Relaxed structures from a DFT study of an adlayer of BH on Mo(111)

They can include metastable forms and reference structures, such as a clean host or a free molecule. Learned potentials proposed many of the starting structures, and made any amorphous part.

A slab (B10H10Mo84), relaxed in rev-vdW-DF2 with the first 42 atoms held:
104
Lattice="11.7814 0 0 -5.8907 10.203 0 0 0 27.5" pbc="T T F"
Mo 9.257 0.486 6
Mo 1.683 1.943 6
Mo 5.891 3.401 6
Mo -1.683 4.859 6
Mo 2.525 6.316 6
Mo 6.732 7.774 6
Mo -0.841 9.231 6
Mo 6.732 0.972 6.909
Mo -0.841 2.429 6.909
Mo 3.366 3.887 6.909
Mo 7.574 5.344 6.909
Mo 0 6.802 6.909
Mo 4.208 8.26 6.909
Mo -3.366 9.717 6.909
Mo 0 0 7.818
Mo 4.208 1.458 7.818
Mo 8.415 2.915 7.818
Mo 0.842 4.373 7.818
Mo 5.049 5.83 7.818
Mo -2.525 7.288 7.818
Mo 1.683 8.745 7.818
Mo 9.257 0.486 8.727
Mo 1.683 1.943 8.727
Mo 5.891 3.401 8.727
Mo -1.683 4.859 8.727
Mo 2.525 6.316 8.727
Mo 6.732 7.774 8.727
Mo -0.841 9.231 8.727
Mo 6.732 0.972 9.636
Mo -0.841 2.429 9.636
Mo 3.366 3.887 9.636
Mo 7.574 5.344 9.636
Mo 0 6.802 9.636
Mo 4.208 8.26 9.636
Mo -3.366 9.717 9.636
Mo 0 0 10.545
Mo 4.208 1.458 10.545
Mo 8.415 2.915 10.545
Mo 0.842 4.373 10.545
Mo 5.049 5.83 10.545
Mo -2.525 7.288 10.545
Mo 1.683 8.745 10.545
Mo 1.682 1.935 11.432
Mo 2.526 6.324 11.438
Mo 9.256 0.48 11.473
Mo 5.909 3.406 11.472
Mo -1.689 4.854 11.477
Mo 6.73 7.767 11.477
Mo -0.852 9.244 11.464
Mo 6.735 0.975 12.383
Mo -0.84 2.403 12.371
Mo 3.374 3.886 12.355
Mo 7.568 5.349 12.396
Mo -0.012 6.801 12.368
Mo 4.218 8.265 12.408
Mo -3.365 9.682 12.384
Mo 0.83 4.357 13.248
Mo 4.214 1.479 13.291
Mo 8.44 2.905 13.346
Mo 5.05 5.816 13.329
Mo -2.519 7.303 13.315
Mo 1.633 8.766 13.298
Mo 5.891 10.165 13.329
Mo 1.701 1.905 14.076
Mo 2.523 6.318 14.099
Mo 9.29 0.46 14.249
Mo 5.891 3.401 14.24
Mo -1.681 4.841 14.24
Mo -0.898 9.208 14.228
Mo 6.726 7.746 14.287
Mo 0.062 6.646 15.033
Mo 6.699 1.005 15.063
Mo -0.716 2.483 15.062
Mo 3.241 3.918 15.063
Mo 7.658 5.365 15.059
Mo 4.051 8.215 15.115
Mo -3.354 9.801 15.148
Mo 4.16 1.491 15.927
Mo 8.461 2.762 15.916
Mo 0.907 4.315 15.915
Mo 5.065 5.714 15.906
Mo -2.542 7.279 15.922
Mo 1.492 8.756 15.89
Mo 5.945 10.061 15.92
B 1.677 2.066 16.229
B 2.458 6.298 16.247
B -0.516 9.888 16.444
B 8.455 0.474 16.457
B 10.007 1.138 16.478
B 4.954 3.52 16.473
B 6.572 4.013 16.478
B 5.739 7.839 16.494
B -0.6 8.211 16.501
B -4.434 8.341 16.495
H 1.423 2.636 17.313
H 2.365 9.762 17.341
H 4.731 0.313 17.363
H 10.731 0.549 17.373
H 4.645 2.658 17.381
H 7.257 3.368 17.359
H 2.287 6.045 17.429
H 5.578 6.909 17.372
H -3.75 7.668 17.359
H -1.415 7.766 17.397

A slab (B10H10Mo84), relaxed in rev-vdW-DF2 with the first 42 atoms held:
104
Lattice="11.7814 0 0 -5.8907 10.203 0 0 0 27.5" pbc="T T F"
Mo 9.257 0.486 6
Mo 1.683 1.943 6
Mo 5.891 3.401 6
Mo -1.683 4.859 6
Mo 2.525 6.316 6
Mo 6.732 7.774 6
Mo -0.841 9.231 6
Mo 6.732 0.972 6.909
Mo -0.841 2.429 6.909
Mo 3.366 3.887 6.909
Mo 7.574 5.344 6.909
Mo 0 6.802 6.909
Mo 4.208 8.26 6.909
Mo -3.366 9.717 6.909
Mo 0 0 7.818
Mo 4.208 1.458 7.818
Mo 8.415 2.915 7.818
Mo 0.842 4.373 7.818
Mo 5.049 5.83 7.818
Mo -2.525 7.288 7.818
Mo 1.683 8.745 7.818
Mo 9.257 0.486 8.727
Mo 1.683 1.943 8.727
Mo 5.891 3.401 8.727
Mo -1.683 4.859 8.727
Mo 2.525 6.316 8.727
Mo 6.732 7.774 8.727
Mo -0.841 9.231 8.727
Mo 6.732 0.972 9.636
Mo -0.841 2.429 9.636
Mo 3.366 3.887 9.636
Mo 7.574 5.344 9.636
Mo 0 6.802 9.636
Mo 4.208 8.26 9.636
Mo -3.366 9.717 9.636
Mo 0 0 10.545
Mo 4.208 1.458 10.545
Mo 8.415 2.915 10.545
Mo 0.842 4.373 10.545
Mo 5.049 5.83 10.545
Mo -2.525 7.288 10.545
Mo 1.683 8.745 10.545
Mo 1.683 1.933 11.433
Mo 2.528 6.324 11.438
Mo 9.258 0.48 11.474
Mo 5.91 3.406 11.472
Mo -1.688 4.853 11.477
Mo 6.73 7.767 11.478
Mo -0.853 9.245 11.464
Mo 3.375 3.885 12.35
Mo 6.736 0.976 12.384
Mo -0.84 2.403 12.375
Mo 7.571 5.349 12.398
Mo -0.014 6.801 12.363
Mo 4.22 8.269 12.41
Mo -3.367 9.683 12.385
Mo 0.833 4.353 13.243
Mo 4.215 1.478 13.29
Mo 8.44 2.904 13.349
Mo 5.052 5.815 13.328
Mo -2.518 7.305 13.315
Mo 1.632 8.766 13.296
Mo 5.891 10.163 13.333
Mo 1.696 1.909 14.082
Mo 2.518 6.325 14.083
Mo 9.293 0.46 14.249
Mo 5.893 3.403 14.239
Mo -1.674 4.839 14.241
Mo -0.898 9.21 14.225
Mo 6.725 7.743 14.289
Mo 0.058 6.65 15.025
Mo 6.699 1.002 15.064
Mo -0.717 2.482 15.067
Mo 3.251 3.915 15.052
Mo 7.666 5.367 15.06
Mo 4.043 8.214 15.13
Mo -3.355 9.801 15.148
Mo 4.16 1.49 15.928
Mo 8.46 2.761 15.918
Mo 0.937 4.346 15.928
Mo 5.049 5.718 15.909
Mo -2.542 7.282 15.922
Mo 1.489 8.763 15.884
Mo 5.943 10.053 15.922
B 1.698 2.083 16.233
B 2.515 6.119 16.231
B -0.522 9.883 16.445
B 8.457 0.472 16.459
B 10.008 1.137 16.483
B 4.957 3.518 16.471
B 6.571 4.022 16.476
B 5.741 7.834 16.496
B -0.595 8.206 16.506
B -4.433 8.34 16.496
H 1.436 2.65 17.317
H 2.035 5.734 17.319
H 2.356 9.76 17.34
H 4.729 0.311 17.365
H 10.729 0.541 17.375
H 4.635 2.661 17.381
H 7.257 3.38 17.359
H 5.57 6.909 17.377
H -3.748 7.667 17.36
H -1.412 7.758 17.399

A slab (B10H10Mo84), relaxed in rev-vdW-DF2 with the first 42 atoms held:
104
Lattice="11.7814 0 0 -5.8907 10.203 0 0 0 27.5" pbc="T T F"
Mo 9.257 0.486 6
Mo 1.683 1.943 6
Mo 5.891 3.401 6
Mo -1.683 4.859 6
Mo 2.525 6.316 6
Mo 6.732 7.774 6
Mo -0.841 9.231 6
Mo 6.732 0.972 6.909
Mo -0.841 2.429 6.909
Mo 3.366 3.887 6.909
Mo 7.574 5.344 6.909
Mo 0 6.802 6.909
Mo 4.208 8.26 6.909
Mo -3.366 9.717 6.909
Mo 0 0 7.818
Mo 4.208 1.458 7.818
Mo 8.415 2.915 7.818
Mo 0.842 4.373 7.818
Mo 5.049 5.83 7.818
Mo -2.525 7.288 7.818
Mo 1.683 8.745 7.818
Mo 9.257 0.486 8.727
Mo 1.683 1.943 8.727
Mo 5.891 3.401 8.727
Mo -1.683 4.859 8.727
Mo 2.525 6.316 8.727
Mo 6.732 7.774 8.727
Mo -0.841 9.231 8.727
Mo 6.732 0.972 9.636
Mo -0.841 2.429 9.636
Mo 3.366 3.887 9.636
Mo 7.574 5.344 9.636
Mo 0 6.802 9.636
Mo 4.208 8.26 9.636
Mo -3.366 9.717 9.636
Mo 0 0 10.545
Mo 4.208 1.458 10.545
Mo 8.415 2.915 10.545
Mo 0.842 4.373 10.545
Mo 5.049 5.83 10.545
Mo -2.525 7.288 10.545
Mo 1.683 8.745 10.545
Mo 1.68 1.955 11.439
Mo 5.904 3.399 11.439
Mo -1.682 4.858 11.447
Mo -0.85 9.225 11.441
Mo 9.262 0.473 11.481
Mo 2.533 6.329 11.483
Mo 6.716 7.771 11.479
Mo 6.748 0.962 12.368
Mo -0.843 2.418 12.388
Mo 3.356 3.904 12.377
Mo 7.57 5.345 12.39
Mo 0.011 6.792 12.39
Mo 4.208 8.256 12.438
Mo -3.378 9.699 12.371
Mo 4.21 1.465 13.245
Mo 0.01 0.006 13.317
Mo 8.439 2.867 13.323
Mo 0.869 4.416 13.327
Mo 5.052 5.81 13.322
Mo -2.581 7.284 13.324
Mo 1.663 8.749 13.322
Mo 1.674 1.921 14.11
Mo 5.868 3.422 14.106
Mo -1.678 4.847 14.119
Mo -0.84 9.209 14.097
Mo 9.284 0.433 14.283
Mo 2.55 6.363 14.298
Mo 6.669 7.779 14.292
Mo 6.629 1.038 15.077
Mo -0.758 2.542 15.116
Mo 3.368 3.757 15.105
Mo 7.639 5.209 15.127
Mo -0.158 6.793 15.129
Mo 4.217 8.254 15.119
Mo -3.258 9.786 15.082
Mo 0.054 0.052 15.921
Mo 4.219 1.421 15.903
Mo 8.473 2.78 15.887
Mo 0.933 4.488 15.898
Mo 5.07 5.757 15.931
Mo -2.686 7.275 15.873
Mo 1.552 8.771 15.929
B 1.647 2.073 16.265
B 5.984 3.338 16.258
B -1.661 4.859 16.262
B -0.707 9.557 16.252
B 8.342 0.564 16.473
B 9.925 1.123 16.483
B 2.896 5.477 16.487
B 1.631 6.583 16.492
B 6.948 6.872 16.493
B -4.497 8.518 16.477
H -1.127 10.102 17.31
H 10.667 0.542 17.365
H 3.801 5.717 17.374
H 6.07 6.53 17.376
H 1.748 7.513 17.375
H -5.147 9.191 17.365
H 2.17 9.883 17.37
H 1.68 1.949 17.476
H 5.821 3.253 17.463
H -1.676 4.811 17.477

A slab (B10H10Mo84), relaxed in rev-vdW-DF2 with the first 42 atoms held:
104
Lattice="11.7814 0 0 -5.8907 10.203 0 0 0 27.5" pbc="T T F"
Mo 9.257 0.486 6
Mo 1.683 1.943 6
Mo 5.891 3.401 6
Mo -1.683 4.859 6
Mo 2.525 6.316 6
Mo 6.732 7.774 6
Mo -0.841 9.231 6
Mo 6.732 0.972 6.909
Mo -0.841 2.429 6.909
Mo 3.366 3.887 6.909
Mo 7.574 5.344 6.909
Mo 0 6.802 6.909
Mo 4.208 8.26 6.909
Mo -3.366 9.717 6.909
Mo 0 0 7.818
Mo 4.208 1.458 7.818
Mo 8.415 2.915 7.818
Mo 0.842 4.373 7.818
Mo 5.049 5.83 7.818
Mo -2.525 7.288 7.818
Mo 1.683 8.745 7.818
Mo 9.257 0.486 8.727
Mo 1.683 1.943 8.727
Mo 5.891 3.401 8.727
Mo -1.683 4.859 8.727
Mo 2.525 6.316 8.727
Mo 6.732 7.774 8.727
Mo -0.841 9.231 8.727
Mo 6.732 0.972 9.636
Mo -0.841 2.429 9.636
Mo 3.366 3.887 9.636
Mo 7.574 5.344 9.636
Mo 0 6.802 9.636
Mo 4.208 8.26 9.636
Mo -3.366 9.717 9.636
Mo 0 0 10.545
Mo 4.208 1.458 10.545
Mo 8.415 2.915 10.545
Mo 0.842 4.373 10.545
Mo 5.049 5.83 10.545
Mo -2.525 7.288 10.545
Mo 1.683 8.745 10.545
Mo -1.696 4.838 11.446
Mo -0.85 9.235 11.43
Mo 9.267 0.484 11.474
Mo 1.689 1.937 11.475
Mo 5.897 3.404 11.467
Mo 2.525 6.319 11.471
Mo 6.722 7.784 11.486
Mo -0.003 6.777 12.348
Mo 6.749 0.981 12.36
Mo -0.82 2.403 12.363
Mo 3.371 3.883 12.387
Mo 7.54 5.348 12.404
Mo 4.221 8.279 12.414
Mo -3.372 9.711 12.389
Mo 4.235 1.482 13.311
Mo 8.404 2.889 13.319
Mo 0.839 4.377 13.285
Mo 5.009 5.854 13.315
Mo -2.545 7.253 13.277
Mo 1.661 8.727 13.273
Mo 0.036 0.008 13.35
Mo -1.701 4.838 14.133
Mo -0.828 9.197 14.078
Mo 9.313 0.474 14.238
Mo 1.721 1.895 14.236
Mo 2.525 6.361 14.234
Mo 5.908 3.447 14.251
Mo 6.735 7.801 14.294
Mo 6.702 0.894 15.043
Mo -0.005 6.759 14.982
Mo -0.792 2.536 15.052
Mo 3.263 3.941 15.055
Mo 7.514 5.315 15.074
Mo 4.078 8.317 15.081
Mo -3.13 9.66 15.094
Mo 0.859 4.437 15.848
Mo 4.325 1.606 15.905
Mo 8.507 2.778 15.925
Mo 5.039 5.886 15.913
Mo 1.503 8.744 15.912
Mo 0.212 0.008 15.994
Mo -2.503 7.136 15.951
B -0.832 8.716 16.244
B -2.331 4.868 16.304
B 8.487 0.432 16.425
B 2.193 1.097 16.516
B 10.024 1.104 16.476
B 0.975 2.228 16.454
B 6.322 2.632 16.47
B 4.995 3.685 16.465
B 5.811 7.99 16.478
B -4.331 8.341 16.501
H -0.079 8.942 17.24
H -2.005 5.635 17.267
H 10.739 0.507 17.385
H 3.08 1.386 17.408
H 7.192 2.947 17.367
H 0.971 3.118 17.366
H 5.127 4.612 17.353
H 5.492 7.096 17.354
H -3.613 7.782 17.416
H 2.325 9.802 17.362

A slab (B14H14Mo84), relaxed in rev-vdW-DF2 with the first 42 atoms held:
112
Lattice="11.7814 0 0 -5.8907 10.203 0 0 0 27.5" pbc="T T F"
Mo 9.257 0.486 6
Mo 1.683 1.943 6
Mo 5.891 3.401 6
Mo -1.683 4.859 6
Mo 2.525 6.316 6
Mo 6.732 7.774 6
Mo -0.841 9.231 6
Mo 6.732 0.972 6.909
Mo -0.841 2.429 6.909
Mo 3.366 3.887 6.909
Mo 7.574 5.344 6.909
Mo 0 6.802 6.909
Mo 4.208 8.26 6.909
Mo -3.366 9.717 6.909
Mo 0 0 7.818
Mo 4.208 1.458 7.818
Mo 8.415 2.915 7.818
Mo 0.842 4.373 7.818
Mo 5.049 5.83 7.818
Mo -2.525 7.288 7.818
Mo 1.683 8.745 7.818
Mo 9.257 0.486 8.727
Mo 1.683 1.943 8.727
Mo 5.891 3.401 8.727
Mo -1.683 4.859 8.727
Mo 2.525 6.316 8.727
Mo 6.732 7.774 8.727
Mo -0.841 9.231 8.727
Mo 6.732 0.972 9.636
Mo -0.841 2.429 9.636
Mo 3.366 3.887 9.636
Mo 7.574 5.344 9.636
Mo 0 6.802 9.636
Mo 4.208 8.26 9.636
Mo -3.366 9.717 9.636
Mo 0 0 10.545
Mo 4.208 1.458 10.545
Mo 8.415 2.915 10.545
Mo 0.842 4.373 10.545
Mo 5.049 5.83 10.545
Mo -2.525 7.288 10.545
Mo 1.683 8.745 10.545
Mo -0.833 9.237 11.412
Mo 9.269 0.476 11.473
Mo 1.676 1.954 11.471
Mo 5.898 3.415 11.486
Mo -1.703 4.846 11.457
Mo 2.538 6.298 11.483
Mo 6.72 7.761 11.486
Mo -0.843 2.413 12.347
Mo 0.003 6.78 12.305
Mo -3.371 9.721 12.324
Mo 6.736 0.988 12.366
Mo 3.369 3.901 12.432
Mo 7.554 5.334 12.441
Mo 4.22 8.237 12.4
Mo -2.507 7.301 13.242
Mo 4.213 1.492 13.265
Mo 8.4 2.881 13.328
Mo 0.789 4.377 13.294
Mo 1.696 8.711 13.261
Mo -5.862 10.189 13.309
Mo 5.046 5.827 13.378
Mo -0.806 9.234 14.05
Mo 9.235 0.441 14.224
Mo 1.729 1.943 14.234
Mo -1.73 4.828 14.202
Mo 5.898 3.381 14.339
Mo 2.502 6.283 14.312
Mo 6.766 7.737 14.304
Mo -0.067 6.821 14.945
Mo -3.231 9.714 14.924
Mo 6.654 0.866 15.035
Mo -0.836 2.36 14.969
Mo 3.246 3.875 15.098
Mo 7.688 5.393 15.119
Mo 4.221 8.306 15.079
Mo -2.359 7.447 15.931
Mo 1.651 8.662 15.943
Mo 4.298 1.373 15.975
Mo 8.397 2.708 15.989
Mo 0.612 4.383 15.978
Mo 5.068 5.745 16.02
Mo -5.744 10.193 15.966
B 9.915 0.893 16.415
B 0.967 2.213 16.425
B -1.435 5.532 16.392
B -0.632 9.314 16.367
B 8.282 0.514 16.526
B 2.124 1.03 16.499
B 4.947 3.507 16.502
B -1.55 3.885 16.472
B 6.562 4.033 16.488
B 3.096 6.928 16.466
B 5.927 7.899 16.489
B -4.283 8.475 16.497
B 1.425 6.507 16.602
B -0.108 7.841 17.117
H 4.869 0.025 17.224
H -2.083 6.128 17.321
H 10.64 0.417 17.369
H 3.009 1.147 17.419
H 4.792 2.581 17.394
H 1.01 3.102 17.361
H 7.204 3.344 17.374
H 9.459 3.451 17.415
H 1.293 5.538 17.426
H 3.744 6.243 17.355
H 5.788 6.966 17.374
H -3.468 8.086 17.41
H 2.162 9.809 17.422
H -0.245 7.442 18.241

A slab (B14H14Mo84), relaxed in rev-vdW-DF2 with the first 42 atoms held:
112
Lattice="11.7814 0 0 -5.8907 10.203 0 0 0 27.5" pbc="T T F"
Mo 9.257 0.486 6
Mo 1.683 1.943 6
Mo 5.891 3.401 6
Mo -1.683 4.859 6
Mo 2.525 6.316 6
Mo 6.732 7.774 6
Mo -0.841 9.231 6
Mo 6.732 0.972 6.909
Mo -0.841 2.429 6.909
Mo 3.366 3.887 6.909
Mo 7.574 5.344 6.909
Mo 0 6.802 6.909
Mo 4.208 8.26 6.909
Mo -3.366 9.717 6.909
Mo 0 0 7.818
Mo 4.208 1.458 7.818
Mo 8.415 2.915 7.818
Mo 0.842 4.373 7.818
Mo 5.049 5.83 7.818
Mo -2.525 7.288 7.818
Mo 1.683 8.745 7.818
Mo 9.257 0.486 8.727
Mo 1.683 1.943 8.727
Mo 5.891 3.401 8.727
Mo -1.683 4.859 8.727
Mo 2.525 6.316 8.727
Mo 6.732 7.774 8.727
Mo -0.841 9.231 8.727
Mo 6.732 0.972 9.636
Mo -0.841 2.429 9.636
Mo 3.366 3.887 9.636
Mo 7.574 5.344 9.636
Mo 0 6.802 9.636
Mo 4.208 8.26 9.636
Mo -3.366 9.717 9.636
Mo 0 0 10.545
Mo 4.208 1.458 10.545
Mo 8.415 2.915 10.545
Mo 0.842 4.373 10.545
Mo 5.049 5.83 10.545
Mo -2.525 7.288 10.545
Mo 1.683 8.745 10.545
Mo -0.84 9.233 11.416
Mo 9.273 0.488 11.476
Mo 1.684 1.942 11.472
Mo 5.892 3.409 11.475
Mo -1.701 4.836 11.469
Mo 2.532 6.312 11.47
Mo 6.726 7.776 11.481
Mo 6.746 0.987 12.349
Mo -0.005 6.769 12.296
Mo -0.834 2.427 12.374
Mo 3.365 3.895 12.401
Mo 7.546 5.337 12.413
Mo 4.221 8.265 12.392
Mo -3.365 9.712 12.36
Mo 1.693 8.719 13.25
Mo 0.045 0.007 13.331
Mo 4.231 1.471 13.277
Mo 8.393 2.89 13.336
Mo 0.821 4.377 13.292
Mo 5 5.858 13.324
Mo -2.521 7.248 13.278
Mo -0.804 9.206 14.049
Mo 9.286 0.482 14.227
Mo 1.74 1.927 14.255
Mo 5.88 3.418 14.301
Mo -1.731 4.805 14.279
Mo 2.507 6.307 14.288
Mo 6.753 7.771 14.289
Mo -0.044 6.787 14.927
Mo 6.719 0.871 15.004
Mo -0.8 2.428 15.031
Mo -3.164 9.659 14.995
Mo 3.305 3.863 15.053
Mo 7.476 5.351 15.063
Mo 4.2 8.358 15.067
Mo 1.598 8.686 15.926
Mo 4.355 1.423 15.967
Mo 8.475 2.752 15.984
Mo 0.83 4.362 15.982
Mo 4.962 5.867 16.003
Mo -2.402 7.232 15.957
Mo -5.697 10.191 15.989
B 8.44 0.426 16.444
B 0.952 2.164 16.44
B -1.093 5.426 16.446
B -0.766 9.213 16.353
B 2.176 1.041 16.501
B 9.991 1.066 16.499
B 6.293 2.533 16.489
B 4.997 3.604 16.487
B -2.692 4.938 16.473
B 3.067 7.022 16.46
B 5.922 7.94 16.479
B -4.253 8.421 16.512
B 1.435 6.558 16.604
B -0.192 7.72 17.094
H -1.075 10.158 17.201
H 10.7 0.444 17.393
H 3.048 1.31 17.411
H 7.165 2.757 17.405
H 1.069 3.067 17.363
H 8.974 4.011 17.37
H 5.192 4.546 17.368
H -0.448 4.81 17.357
H 1.465 5.559 17.403
H 3.726 6.395 17.375
H 5.781 6.985 17.35
H -3.518 7.895 17.428
H 2.217 9.813 17.387
H -0.265 7.355 18.241

A slab (B14H14Mo84), relaxed in rev-vdW-DF2 with the first 42 atoms held:
112
Lattice="11.7814 0 0 -5.8907 10.203 0 0 0 27.5" pbc="T T F"
Mo 9.257 0.486 6
Mo 1.683 1.943 6
Mo 5.891 3.401 6
Mo -1.683 4.859 6
Mo 2.525 6.316 6
Mo 6.732 7.774 6
Mo -0.841 9.231 6
Mo 6.732 0.972 6.909
Mo -0.841 2.429 6.909
Mo 3.366 3.887 6.909
Mo 7.574 5.344 6.909
Mo 0 6.802 6.909
Mo 4.208 8.26 6.909
Mo -3.366 9.717 6.909
Mo 0 0 7.818
Mo 4.208 1.458 7.818
Mo 8.415 2.915 7.818
Mo 0.842 4.373 7.818
Mo 5.049 5.83 7.818
Mo -2.525 7.288 7.818
Mo 1.683 8.745 7.818
Mo 9.257 0.486 8.727
Mo 1.683 1.943 8.727
Mo 5.891 3.401 8.727
Mo -1.683 4.859 8.727
Mo 2.525 6.316 8.727
Mo 6.732 7.774 8.727
Mo -0.841 9.231 8.727
Mo 6.732 0.972 9.636
Mo -0.841 2.429 9.636
Mo 3.366 3.887 9.636
Mo 7.574 5.344 9.636
Mo 0 6.802 9.636
Mo 4.208 8.26 9.636
Mo -3.366 9.717 9.636
Mo 0 0 10.545
Mo 4.208 1.458 10.545
Mo 8.415 2.915 10.545
Mo 0.842 4.373 10.545
Mo 5.049 5.83 10.545
Mo -2.525 7.288 10.545
Mo 1.683 8.745 10.545
Mo -1.695 4.838 11.419
Mo 9.26 0.479 11.477
Mo 1.694 1.94 11.478
Mo 5.891 3.413 11.494
Mo 2.533 6.322 11.475
Mo 6.726 7.782 11.479
Mo -0.839 9.239 11.456
Mo 0.006 6.785 12.336
Mo 6.734 0.972 12.357
Mo -0.813 2.395 12.366
Mo 3.356 3.9 12.413
Mo 7.544 5.357 12.394
Mo 4.218 8.254 12.401
Mo -3.369 9.709 12.382
Mo -2.524 7.275 13.244
Mo 0.029 0.016 13.332
Mo 4.236 1.49 13.307
Mo 8.396 2.893 13.305
Mo 0.822 4.351 13.252
Mo 5.047 5.863 13.328
Mo 1.661 8.729 13.287
Mo -1.721 4.796 14.081
Mo 9.286 0.484 14.222
Mo -0.833 9.197 14.187
Mo 1.73 1.924 14.28
Mo 5.869 3.456 14.258
Mo 2.511 6.307 14.268
Mo 6.736 7.748 14.312
Mo -0.113 6.65 14.943
Mo 6.748 0.969 14.975
Mo -3.205 9.669 15.01
Mo -0.869 2.507 15.059
Mo 3.258 3.962 15.076
Mo 7.682 5.322 15.083
Mo 4.141 8.364 15.072
Mo -2.551 7.196 15.934
Mo 1.538 8.631 15.948
Mo 4.314 1.531 16.017
Mo 8.403 2.764 16.038
Mo 0.812 4.341 15.95
Mo 5.065 5.886 15.956
Mo -5.735 10.2 15.982
B -1.735 4.838 16.235
B 8.478 0.353 16.401
B -0.424 9.856 16.39
B 2.115 1.046 16.486
B 9.975 1.089 16.492
B 0.881 2.155 16.458
B 5.018 3.685 16.546
B 1.495 6.409 16.493
B 3.068 6.953 16.458
B 5.841 7.989 16.475
B -0.631 8.206 16.495
B -4.332 8.433 16.493
B 6.297 2.581 16.61
B 6.58 4.349 16.895
H 3.87 3.283 17.029
H 3.755 6.286 17.332
H 5.726 7.044 17.345
H 4.961 0.346 17.362
H 10.687 0.483 17.391
H 2.984 1.258 17.411
H 0.894 3.041 17.392
H -1.607 4.933 17.441
H 1.18 5.555 17.404
H -1.387 7.724 17.412
H -3.667 7.814 17.397
H 2.286 9.751 17.358
H 7.153 2.146 17.479
H 7.015 4.582 18.004

A slab (B17H17Mo84), relaxed in rev-vdW-DF2 with the first 42 atoms held:
118
Lattice="11.7814 0 0 -5.8907 10.203 0 0 0 27.5" pbc="T T F"
Mo 9.257 0.486 6
Mo 1.683 1.943 6
Mo 5.891 3.401 6
Mo -1.683 4.859 6
Mo 2.525 6.316 6
Mo 6.732 7.774 6
Mo -0.841 9.231 6
Mo 6.732 0.972 6.909
Mo -0.841 2.429 6.909
Mo 3.366 3.887 6.909
Mo 7.574 5.344 6.909
Mo 0 6.802 6.909
Mo 4.208 8.26 6.909
Mo -3.366 9.717 6.909
Mo 0 0 7.818
Mo 4.208 1.458 7.818
Mo 8.415 2.915 7.818
Mo 0.842 4.373 7.818
Mo 5.049 5.83 7.818
Mo -2.525 7.288 7.818
Mo 1.683 8.745 7.818
Mo 9.257 0.486 8.727
Mo 1.683 1.943 8.727
Mo 5.891 3.401 8.727
Mo -1.683 4.859 8.727
Mo 2.525 6.316 8.727
Mo 6.732 7.774 8.727
Mo -0.841 9.231 8.727
Mo 6.732 0.972 9.636
Mo -0.841 2.429 9.636
Mo 3.366 3.887 9.636
Mo 7.574 5.344 9.636
Mo 0 6.802 9.636
Mo 4.208 8.26 9.636
Mo -3.366 9.717 9.636
Mo 0 0 10.545
Mo 4.208 1.458 10.545
Mo 8.415 2.915 10.545
Mo 0.842 4.373 10.545
Mo 5.049 5.83 10.545
Mo -2.525 7.288 10.545
Mo 1.683 8.745 10.545
Mo -0.837 9.24 11.418
Mo 9.263 0.486 11.477
Mo 1.667 1.952 11.49
Mo 5.899 3.406 11.502
Mo -1.688 4.84 11.476
Mo 2.527 6.3 11.478
Mo 6.731 7.771 11.475
Mo -0.01 6.773 12.315
Mo 4.217 8.252 12.343
Mo -3.374 9.721 12.348
Mo 6.748 0.975 12.371
Mo -0.846 2.413 12.381
Mo 3.37 3.903 12.4
Mo 7.574 5.346 12.421
Mo -2.504 7.299 13.245
Mo 4.201 1.482 13.27
Mo 8.414 2.889 13.344
Mo 0.833 4.37 13.336
Mo 5.061 5.838 13.32
Mo 1.695 8.71 13.256
Mo 5.894 10.188 13.329
Mo -0.844 9.227 14.067
Mo 1.73 1.963 14.24
Mo 9.243 0.449 14.278
Mo 5.924 3.392 14.282
Mo -1.741 4.795 14.269
Mo 2.484 6.304 14.294
Mo 6.754 7.78 14.303
Mo -0.074 6.804 14.945
Mo 6.626 0.864 14.983
Mo 7.626 5.449 15.043
Mo 4.203 8.198 14.968
Mo -3.299 9.72 14.954
Mo -0.795 2.361 15.051
Mo 3.449 3.923 15.054
Mo -2.383 7.426 15.944
Mo 1.63 8.702 15.948
Mo 0.707 4.336 16.017
Mo 5.029 5.761 15.996
Mo -5.792 10.194 16.023
Mo 4.204 1.404 16.061
Mo 8.358 2.732 16.14
B 8.324 0.483 16.435
B 2.182 2.691 16.409
B -1.375 5.524 16.412
B -0.637 9.309 16.36
B 9.893 1.005 16.46
B -1.486 3.876 16.509
B 6.469 4.15 16.485
B 3.027 6.884 16.498
B -4.334 8.445 16.506
B 6.159 2.466 16.633
B 5.874 7.866 16.556
B 2.046 1.002 16.7
B 1.328 6.547 16.672
H 2.428 3.88 16.893
B 0.694 2.048 17.014
H 7.627 4.5 16.959
B 4.915 3.598 17.052
B -0.114 7.832 17.118
B 4.182 8.141 17.122
H 4.905 0.016 17.23
H 3.61 6.047 17.304
H -2.05 6.105 17.328
H 10.538 0.448 17.407
H 5.911 6.878 17.399
H -3.517 8.046 17.414
H 2.051 9.916 17.397
H 2.994 0.716 17.519
H 7.146 2.108 17.469
H 9.517 3.484 17.482
H 1.186 5.59 17.514
H 0.302 2.231 18.143
H 4.483 3.7 18.177
H -0.298 7.481 18.253
H 4.089 8.321 18.302
